Relaxed structures: Fd-3m C(110) on F-43m ScPdSb(110)

3 cells of C(110) on 1 of ScPdSb(110), with [1-1-2] along [1-10]; the film is strained by +2.7% and +2.7% in the plane and −0.3% along its normal. The learned potential PET-MAD placed the film on the substrate, for up to three pairs of terminations. DFT then relaxed up to 6 Å on each side of the interface, with the rest of the substrate held and the rest of the film rigid, and the same atoms of each slab alone.

The interface (C66H6Pd10Sb10Sc10), relaxed in r2SCAN+rVV10:
102
Lattice="4.4745 0 0 0 6.3279 0 0 0 50.4" pbc="T T F"
Sb 2.245 6.231 7.467
Pd 0.005 1.503 7.733
Sc 2.242 3.106 7.753
Sc 0.003 6.318 9.826
Sb 0.001 3.171 9.853
Pd 2.237 4.744 9.889
Sb 2.237 0 12.094
Pd 0 1.582 12.094
Sc 2.237 3.164 12.094
Sc 0 0 14.331
Sb 0 3.164 14.331
Pd 2.237 4.746 14.331
Sb 2.237 0 16.569
Pd 0 1.582 16.569
Sc 2.237 3.164 16.569
Sc 0 0 18.806
Sb 0 3.164 18.806
Pd 2.237 4.746 18.806
Sb 2.237 0 21.043
Pd 0 1.582 21.043
Sc 2.237 3.164 21.043
Sb 0.007 3.171 23.255
Pd 2.24 4.753 23.282
Sc 4.471 6.322 23.288
Pd 4.455 1.558 25.439
Sc 2.26 3.151 25.463
Sb 2.188 6.295 25.588
Sb 0.082 3.261 27.505
Sc 4.147 0.34 27.941
Pd 2.256 4.624 27.95
C 1.113 0.853 29.525
C 2.519 1.443 29.464
C 1.026 5.636 29.533
C 2.595 2.952 29.599
C 3.999 3.525 29.613
C 4.019 5.05 29.582
C 3.301 0.884 30.752
C 0.314 1.393 30.755
C 0.332 2.962 30.772
C 1.788 3.514 30.766
C 1.79 5.083 30.774
C 3.263 5.633 30.772
C 1.055 0.871 32.024
C 2.544 1.405 32.018
C 2.553 2.979 32.032
C 4.037 3.508 32.029
C 4.033 5.096 32.033
C 1.046 5.623 32.026
C 3.288 0.873 33.282
C 0.306 1.4 33.282
C 0.305 2.982 33.282
C 1.798 3.509 33.282
C 1.796 5.092 33.282
C 3.289 5.619 33.282
C 1.05 0.873 34.536
C 2.543 1.4 34.536
C 2.542 2.982 34.536
C 4.035 3.509 34.536
C 4.033 5.092 34.536
C 1.052 5.619 34.536
C 3.288 0.873 35.79
C 0.306 1.4 35.79
C 0.305 2.982 35.79
C 1.798 3.509 35.79
C 1.796 5.092 35.79
C 3.289 5.619 35.79
C 1.05 0.873 37.044
C 2.543 1.4 37.044
C 2.542 2.982 37.044
C 4.035 3.509 37.044
C 4.033 5.092 37.044
C 1.052 5.619 37.044
C 3.288 0.873 38.298
C 0.306 1.4 38.299
C 0.305 2.982 38.298
C 1.798 3.509 38.299
C 1.796 5.092 38.298
C 3.289 5.619 38.299
C 1.05 0.873 39.548
C 2.544 1.4 39.548
C 2.542 2.983 39.548
C 4.035 3.509 39.548
C 4.033 5.092 39.548
C 1.052 5.618 39.548
C 3.292 0.87 40.801
C 0.302 1.403 40.801
C 0.309 2.98 40.801
C 1.794 3.512 40.801
C 1.801 5.089 40.801
C 3.285 5.621 40.801
C 1.073 0.858 42.017
C 2.523 1.415 42.017
C 2.564 2.967 42.017
C 4.014 3.524 42.017
C 4.056 5.076 42.017
C 1.031 5.634 42.017
H 3.004 1.075 42.938
H 0.593 1.199 42.938
H 0.021 3.184 42.938
H 2.084 3.308 42.938
H 1.512 5.294 42.938
H 3.576 5.417 42.938
